Relaxed surfaces of Ga2BiAs (P-4m2)

Miller indices refer to the conventional cell with roughly a = 4.3 Å, c = 6.0 Å. A slab's termination, or an adsorbate's site, needn't be the most stable one. Unless it was free, the lattice is the bulk crystal's, which may come from another functional.

A (001) slab with Bi2Ga2 beyond the crystal's formula (As4Bi6Ga10), relaxed in r2SCAN+rVV10:
20
Lattice="5.964 0 0 0 5.964 0 0 0 29.8007" pbc="T T F"
Bi 2.605 3.345 8.699
Bi 0.377 5.601 8.699
Ga 4.473 1.491 9.79
Ga 4.473 4.473 10.428
Ga 1.491 1.491 10.456
As 3.055 0.053 11.877
As 5.891 2.929 11.877
Ga 1.491 4.473 13.156
Ga 4.473 1.491 13.324
Bi 0.062 0 14.9
Bi 2.92 2.982 14.9
Ga 4.473 4.473 16.477
Ga 1.491 1.491 16.645
As 5.891 3.035 17.924
As 3.055 5.911 17.924
Ga 1.491 4.473 19.344
Ga 4.473 1.491 19.373
Ga 4.473 4.473 20.011
Bi 0.377 0.363 21.102
Bi 2.605 2.619 21.102

A (001) slab with Bi2 beyond the crystal's formula (As4Bi6Ga8), relaxed in r2SCAN+rVV10:
18
Lattice="5.964 0 0 0 5.964 0 0 0 26.4953" pbc="T T F"
Bi 2.584 3.387 7.05
Bi 0.398 5.559 7.05
Ga 1.491 1.491 8.803
Ga 4.473 4.473 8.818
As 3.027 0.058 10.206
As 5.919 2.924 10.206
Ga 1.491 4.473 11.47
Ga 4.473 1.491 11.621
Bi 2.982 3.041 13.248
Bi 0 5.905 13.248
Ga 1.491 1.491 14.874
Ga 4.473 4.473 15.025
As 2.937 0.058 16.289
As 0.045 2.924 16.289
Ga 4.473 1.491 17.692
Ga 1.491 4.473 17.677
Bi 3.38 3.387 19.445
Bi 5.566 5.559 19.445

A (001) slab with Ga2 beyond the crystal's formula (As4Bi4Ga10), relaxed in r2SCAN+rVV10:
18
Lattice="5.964 0 0 0 5.964 0 0 0 29.8007" pbc="T T F"
Bi 3.219 2.634 8.657
Ga 5.085 0.761 9.562
Ga 1.423 1.531 10.441
Ga 4.317 4.429 10.449
As 5.869 3.037 11.865
As 2.794 5.946 11.867
Ga 4.353 1.488 13.177
Ga 1.383 4.459 13.295
Bi 5.814 0 14.9
Bi 2.914 2.982 14.9
Ga 1.383 1.505 16.506
Ga 4.353 4.476 16.623
As 2.794 0.018 17.933
As 5.869 2.927 17.936
Ga 4.317 1.535 19.351
Ga 1.423 4.433 19.36
Ga 5.085 5.203 20.239
Bi 3.219 3.33 21.143
